Relaxed structures from a DFT study of Ru(dmbd)(CO)2 adsorbed on Ru(10-11)

They can include metastable forms and reference structures, such as a clean host or a free molecule. Learned potentials proposed many of the starting structures, and made any amorphous part.

A slab (C8H10O2Ru97), relaxed in rev-vdW-DF2 with the first 48 atoms held:
117
Lattice="12.7002 0 0 -2.2867 12.4927 0 0 0 25" pbc="T T F"
Ru -0.196 1.928 6
Ru 6.154 1.928 6
Ru 1.54 4.01 6
Ru 7.89 4.01 6
Ru 3.275 6.092 6
Ru 9.625 6.092 6
Ru -1.339 8.174 6
Ru 5.011 8.174 6
Ru 0.396 10.256 6
Ru 6.746 10.256 6
Ru 2.132 12.338 6
Ru 8.482 12.338 6
Ru 2.401 1.528 6.343
Ru 8.751 1.528 6.343
Ru 4.136 3.61 6.343
Ru 10.486 3.61 6.343
Ru -0.478 5.692 6.343
Ru 5.872 5.692 6.343
Ru 1.257 7.774 6.343
Ru 7.607 7.774 6.343
Ru 2.993 9.856 6.343
Ru 9.343 9.856 6.343
Ru -1.622 11.938 6.343
Ru 4.728 11.938 6.343
Ru 4.419 1.61 8.058
Ru 10.769 1.61 8.058
Ru -0.196 3.692 8.058
Ru 6.154 3.692 8.058
Ru 1.54 5.774 8.058
Ru 7.89 5.774 8.058
Ru 3.275 7.856 8.058
Ru 9.625 7.856 8.058
Ru -1.339 9.939 8.058
Ru 5.011 9.939 8.058
Ru 0.396 12.021 8.058
Ru 6.746 12.021 8.058
Ru 0.665 1.21 8.401
Ru 7.015 1.21 8.401
Ru 2.401 3.292 8.401
Ru 8.751 3.292 8.401
Ru 4.136 5.374 8.401
Ru 10.486 5.374 8.401
Ru -0.478 7.456 8.401
Ru 5.872 7.456 8.401
Ru 1.257 9.539 8.401
Ru 7.607 9.539 8.401
Ru 2.993 11.621 8.401
Ru 9.343 11.621 8.401
Ru 4.413 3.378 10.147
Ru 6.139 5.467 10.148
Ru 7.884 7.541 10.14
Ru 3.271 9.632 10.149
Ru -1.345 11.71 10.14
Ru 4.999 11.715 10.124
Ru 2.678 1.303 10.151
Ru 9.028 1.288 10.156
Ru 10.755 3.391 10.156
Ru -0.199 5.462 10.15
Ru 1.537 7.541 10.15
Ru 9.612 9.624 10.173
Ru 5.275 0.892 10.475
Ru 11.618 0.893 10.492
Ru 0.653 2.98 10.488
Ru 7.026 2.98 10.486
Ru 2.395 5.058 10.48
Ru 8.751 5.053 10.49
Ru 4.128 7.154 10.483
Ru 10.474 7.161 10.486
Ru -0.497 9.225 10.488
Ru 5.883 9.24 10.498
Ru 1.241 11.302 10.474
Ru 7.604 11.297 10.476
Ru 0.982 0.953 12.139
Ru 7.282 0.954 12.132
Ru 2.71 3.037 12.145
Ru 4.431 5.123 12.142
Ru 10.798 5.161 12.135
Ru -0.148 7.184 12.14
Ru 6.17 7.202 12.139
Ru 1.558 9.281 12.14
Ru 3.262 11.373 12.134
Ru 9.041 3.074 12.188
Ru 7.918 9.295 12.235
Ru 9.661 11.359 12.177
Ru 3.541 0.587 12.427
Ru 5.276 2.667 12.425
Ru 11.668 2.674 12.434
Ru 0.668 4.75 12.425
Ru 6.985 4.755 12.417
Ru 2.395 6.825 12.429
Ru 8.72 6.789 12.417
Ru 4.108 8.891 12.425
Ru -0.433 11.012 12.412
Ru 9.926 0.657 12.465
Ru 10.568 8.84 12.486
Ru 5.802 10.954 12.496
C 9.296 9.977 13.969
C 10.095 2.073 14.119
Ru 7.789 11.191 14.155
H 9.316 2.889 14.256
H 11.083 2.56 14.407
C 5.935 10.341 14.454
O 10.156 9.29 14.56
H -0.131 0.969 14.711
H 7.608 1.238 14.784
C 9.744 0.906 14.995
O 5.324 9.79 15.305
C 10.777 0.123 15.648
C 8.345 1.003 15.573
C 12.223 0.546 15.668
H -2.115 12.184 15.906
H 8.013 0.089 16.075
H 8.318 1.83 16.306
C 8.092 11.402 16.298
H 12.371 1.315 16.448
H 8.884 10.797 16.743
H 7.121 11.298 16.782

A slab (C8H10O2Ru97), relaxed in rev-vdW-DF2 with the first 48 atoms held:
117
Lattice="12.7002 0 0 -2.2867 12.4927 0 0 0 25" pbc="T T F"
Ru -0.196 1.928 6
Ru 6.154 1.928 6
Ru 1.54 4.01 6
Ru 7.89 4.01 6
Ru 3.275 6.092 6
Ru 9.625 6.092 6
Ru -1.339 8.174 6
Ru 5.011 8.174 6
Ru 0.396 10.256 6
Ru 6.746 10.256 6
Ru 2.132 12.338 6
Ru 8.482 12.338 6
Ru 2.401 1.528 6.343
Ru 8.751 1.528 6.343
Ru 4.136 3.61 6.343
Ru 10.486 3.61 6.343
Ru -0.478 5.692 6.343
Ru 5.872 5.692 6.343
Ru 1.257 7.774 6.343
Ru 7.607 7.774 6.343
Ru 2.993 9.856 6.343
Ru 9.343 9.856 6.343
Ru -1.622 11.938 6.343
Ru 4.728 11.938 6.343
Ru 4.419 1.61 8.058
Ru 10.769 1.61 8.058
Ru -0.196 3.692 8.058
Ru 6.154 3.692 8.058
Ru 1.54 5.774 8.058
Ru 7.89 5.774 8.058
Ru 3.275 7.856 8.058
Ru 9.625 7.856 8.058
Ru -1.339 9.939 8.058
Ru 5.011 9.939 8.058
Ru 0.396 12.021 8.058
Ru 6.746 12.021 8.058
Ru 0.665 1.21 8.401
Ru 7.015 1.21 8.401
Ru 2.401 3.292 8.401
Ru 8.751 3.292 8.401
Ru 4.136 5.374 8.401
Ru 10.486 5.374 8.401
Ru -0.478 7.456 8.401
Ru 5.872 7.456 8.401
Ru 1.257 9.539 8.401
Ru 7.607 9.539 8.401
Ru 2.993 11.621 8.401
Ru 9.343 11.621 8.401
Ru 2.675 1.297 10.14
Ru 6.151 5.461 10.14
Ru 1.526 7.548 10.124
Ru 7.877 7.551 10.148
Ru 3.263 9.623 10.149
Ru 9.621 9.626 10.147
Ru 9.027 1.295 10.15
Ru 4.414 3.387 10.173
Ru 10.75 3.385 10.156
Ru -0.193 5.463 10.156
Ru -1.351 11.706 10.151
Ru 5.008 11.705 10.15
Ru 5.273 0.91 10.487
Ru 11.622 0.904 10.488
Ru 0.662 2.987 10.492
Ru 6.992 2.982 10.486
Ru 2.407 5.061 10.476
Ru 8.755 5.057 10.491
Ru 4.119 7.124 10.498
Ru 10.483 7.128 10.486
Ru -0.479 9.225 10.475
Ru 5.855 9.226 10.483
Ru 1.256 11.319 10.474
Ru 7.605 11.308 10.48
Ru 0.975 0.944 12.139
Ru 7.343 0.934 12.14
Ru 9.017 3.024 12.135
Ru -0.178 7.24 12.133
Ru 6.176 7.208 12.139
Ru 1.55 9.318 12.133
Ru 7.908 9.293 12.141
Ru 3.301 11.371 12.14
Ru 9.649 11.362 12.145
Ru 2.717 3.026 12.178
Ru 4.431 5.113 12.234
Ru 10.753 5.129 12.189
Ru 3.526 0.524 12.412
Ru 9.883 0.57 12.425
Ru 11.62 2.616 12.434
Ru 7.04 4.774 12.417
Ru 8.729 6.847 12.417
Ru 4.143 8.933 12.426
Ru 10.476 8.905 12.424
Ru -0.492 10.985 12.427
Ru 5.867 10.991 12.429
Ru 5.358 2.587 12.486
Ru 0.59 4.694 12.466
Ru 2.419 6.896 12.495
C 3.992 3.616 13.966
C -0.769 4.274 14.122
Ru 2.545 4.901 14.155
H 10.987 4.892 14.258
H 11.633 3.214 14.409
C 3.046 6.869 14.458
O 4.826 2.896 14.556
H 0.764 2.044 14.716
H -0.396 6.874 14.78
C 0.313 4.832 14.998
O 3.48 7.577 15.302
C -0.035 6.192 15.572
C 1.115 2.461 15.675
C 1.271 3.959 15.652
H 2.072 1.977 15.915
H 0.803 6.684 16.076
C 2.393 4.572 16.299
H -0.855 6.071 16.303
H 0.383 2.177 16.452
H 3.131 3.903 16.746
H 2.322 5.547 16.782

A slab (C8H10O2Ru97), relaxed in rev-vdW-DF2 with the first 48 atoms held:
117
Lattice="12.7002 0 0 -2.2867 12.4927 0 0 0 25" pbc="T T F"
Ru -0.196 1.928 6
Ru 6.154 1.928 6
Ru 1.54 4.01 6
Ru 7.89 4.01 6
Ru 3.275 6.092 6
Ru 9.625 6.092 6
Ru -1.339 8.174 6
Ru 5.011 8.174 6
Ru 0.396 10.256 6
Ru 6.746 10.256 6
Ru 2.132 12.338 6
Ru 8.482 12.338 6
Ru 2.401 1.528 6.343
Ru 8.751 1.528 6.343
Ru 4.136 3.61 6.343
Ru 10.486 3.61 6.343
Ru -0.478 5.692 6.343
Ru 5.872 5.692 6.343
Ru 1.257 7.774 6.343
Ru 7.607 7.774 6.343
Ru 2.993 9.856 6.343
Ru 9.343 9.856 6.343
Ru -1.622 11.938 6.343
Ru 4.728 11.938 6.343
Ru 4.419 1.61 8.058
Ru 10.769 1.61 8.058
Ru -0.196 3.692 8.058
Ru 6.154 3.692 8.058
Ru 1.54 5.774 8.058
Ru 7.89 5.774 8.058
Ru 3.275 7.856 8.058
Ru 9.625 7.856 8.058
Ru -1.339 9.939 8.058
Ru 5.011 9.939 8.058
Ru 0.396 12.021 8.058
Ru 6.746 12.021 8.058
Ru 0.665 1.21 8.401
Ru 7.015 1.21 8.401
Ru 2.401 3.292 8.401
Ru 8.751 3.292 8.401
Ru 4.136 5.374 8.401
Ru 10.486 5.374 8.401
Ru -0.478 7.456 8.401
Ru 5.872 7.456 8.401
Ru 1.257 9.539 8.401
Ru 7.607 9.539 8.401
Ru 2.993 11.621 8.401
Ru 9.343 11.621 8.401
Ru 4.409 3.384 10.122
Ru 10.769 3.381 10.131
Ru -0.197 5.464 10.147
Ru 6.146 5.458 10.148
Ru 1.535 7.539 10.149
Ru 7.881 7.543 10.145
Ru 5.003 11.707 10.147
Ru 2.677 1.307 10.154
Ru 9.018 1.306 10.174
Ru 3.259 9.627 10.153
Ru 9.624 9.623 10.15
Ru -1.347 11.705 10.155
Ru 5.278 0.909 10.49
Ru 11.606 0.897 10.486
Ru 0.653 2.972 10.473
Ru 7.013 2.994 10.49
Ru 2.399 5.053 10.479
Ru 8.74 5.052 10.499
Ru 4.133 7.143 10.473
Ru 10.483 7.141 10.479
Ru -0.482 9.222 10.479
Ru 5.864 9.239 10.479
Ru 1.248 11.319 10.488
Ru 7.597 11.322 10.488
Ru 0.961 0.953 12.139
Ru 2.673 3.046 12.142
Ru 4.427 5.114 12.132
Ru 10.794 5.129 12.137
Ru -0.166 7.2 12.144
Ru 6.182 7.212 12.126
Ru 1.555 9.279 12.142
Ru 7.915 9.282 12.137
Ru 3.291 11.344 12.138
Ru 9.667 11.348 12.143
Ru 7.336 0.949 12.23
Ru 9.077 3.076 12.179
Ru 3.522 0.558 12.428
Ru 11.648 2.685 12.41
Ru 0.656 4.744 12.427
Ru 2.405 6.819 12.428
Ru 8.757 6.848 12.415
Ru 4.121 8.891 12.421
Ru 10.483 8.9 12.427
Ru 5.855 10.916 12.421
Ru -0.488 10.983 12.43
Ru 9.98 0.544 12.481
Ru 5.229 2.627 12.51
Ru 7.045 4.781 12.506
C 8.353 1.121 14.008
Ru 7.276 2.777 14.238
C 5.348 1.83 14.323
O 9.232 0.447 14.569
H 5.821 5.37 14.857
O 4.823 1.149 15.144
C 6.758 4.839 15.057
H 7.639 5.492 15.057
H 9.223 4.384 15.294
C 8.966 3.352 15.544
H 9.824 2.678 15.601
C 6.652 3.823 16.085
H 4.511 3.968 16.239
C 7.829 3.044 16.357
C 5.372 3.668 16.851
H 8.666 1.227 17.134
H 5.205 2.646 17.21
H 6.907 1.364 17.385
C 7.85 1.926 17.36
H 5.407 4.337 17.728
H 8.027 2.335 18.369

A slab (C8H10O2Ru97), relaxed in rev-vdW-DF2 with the first 48 atoms held:
117
Lattice="12.7002 0 0 -2.2867 12.4927 0 0 0 25" pbc="T T F"
Ru -0.196 1.928 6
Ru 6.154 1.928 6
Ru 1.54 4.01 6
Ru 7.89 4.01 6
Ru 3.275 6.092 6
Ru 9.625 6.092 6
Ru -1.339 8.174 6
Ru 5.011 8.174 6
Ru 0.396 10.256 6
Ru 6.746 10.256 6
Ru 2.132 12.338 6
Ru 8.482 12.338 6
Ru 2.401 1.528 6.343
Ru 8.751 1.528 6.343
Ru 4.136 3.61 6.343
Ru 10.486 3.61 6.343
Ru -0.478 5.692 6.343
Ru 5.872 5.692 6.343
Ru 1.257 7.774 6.343
Ru 7.607 7.774 6.343
Ru 2.993 9.856 6.343
Ru 9.343 9.856 6.343
Ru -1.622 11.938 6.343
Ru 4.728 11.938 6.343
Ru 4.419 1.61 8.058
Ru 10.769 1.61 8.058
Ru -0.196 3.692 8.058
Ru 6.154 3.692 8.058
Ru 1.54 5.774 8.058
Ru 7.89 5.774 8.058
Ru 3.275 7.856 8.058
Ru 9.625 7.856 8.058
Ru -1.339 9.939 8.058
Ru 5.011 9.939 8.058
Ru 0.396 12.021 8.058
Ru 6.746 12.021 8.058
Ru 0.665 1.21 8.401
Ru 7.015 1.21 8.401
Ru 2.401 3.292 8.401
Ru 8.751 3.292 8.401
Ru 4.136 5.374 8.401
Ru 10.486 5.374 8.401
Ru -0.478 7.456 8.401
Ru 5.872 7.456 8.401
Ru 1.257 9.539 8.401
Ru 7.607 9.539 8.401
Ru 2.993 11.621 8.401
Ru 9.343 11.621 8.401
Ru 2.676 1.302 10.144
Ru 10.761 3.395 10.102
Ru -0.202 5.461 10.125
Ru 1.54 7.537 10.15
Ru 9.616 9.625 10.149
Ru 5.005 11.713 10.149
Ru 9.036 1.295 10.162
Ru 4.398 3.386 10.165
Ru 6.145 5.46 10.151
Ru 7.883 7.545 10.153
Ru 3.272 9.626 10.154
Ru -1.353 11.708 10.151
Ru 5.266 0.895 10.477
Ru 11.625 0.903 10.501
Ru 0.661 2.983 10.472
Ru 6.997 2.973 10.475
Ru 2.389 5.058 10.497
Ru 8.74 5.062 10.471
Ru 4.137 7.143 10.48
Ru 10.482 7.158 10.474
Ru -0.491 9.234 10.484
Ru 5.87 9.229 10.483
Ru 1.23 11.314 10.48
Ru 7.61 11.323 10.502
Ru 7.314 0.954 12.135
Ru 9.032 3.053 12.132
Ru 4.454 5.135 12.147
Ru 10.783 5.133 12.125
Ru -0.149 7.182 12.132
Ru 6.183 7.194 12.146
Ru 1.583 9.269 12.134
Ru 7.898 9.278 12.147
Ru 3.298 11.368 12.141
Ru 0.986 0.961 12.249
Ru 2.713 3.057 12.186
Ru 9.662 11.347 12.231
Ru 3.596 0.59 12.42
Ru 5.286 2.66 12.425
Ru 11.599 2.715 12.436
Ru 7.009 4.742 12.428
Ru 2.419 6.846 12.432
Ru 8.743 6.819 12.426
Ru 10.472 8.837 12.416
Ru 4.136 8.911 12.428
Ru 5.852 10.975 12.422
Ru 9.869 0.558 12.502
Ru 0.655 4.788 12.507
Ru -0.391 10.92 12.476
C 0.505 2.382 13.629
O 1.326 3.327 14.01
C -1.916 11.693 13.951
Ru 11.951 0.813 14.261
O -1.058 11.012 14.549
H 9.05 0.332 14.874
H 8.793 2.64 15.056
C 10.051 0.331 15.329
H 10.17 3.711 15.411
C 9.637 2.809 15.742
C 10.517 1.594 15.817
H 8.01 11.879 15.819
H -0.539 3.823 16.14
C -0.084 0.46 16.323
C 11.862 1.669 16.316
H 0.988 0.531 16.52
H 9.88 12.003 16.62
H 0.868 2.91 16.729
H 9.22 3.013 16.744
C -0.227 2.969 16.755
H -0.531 3.175 17.795
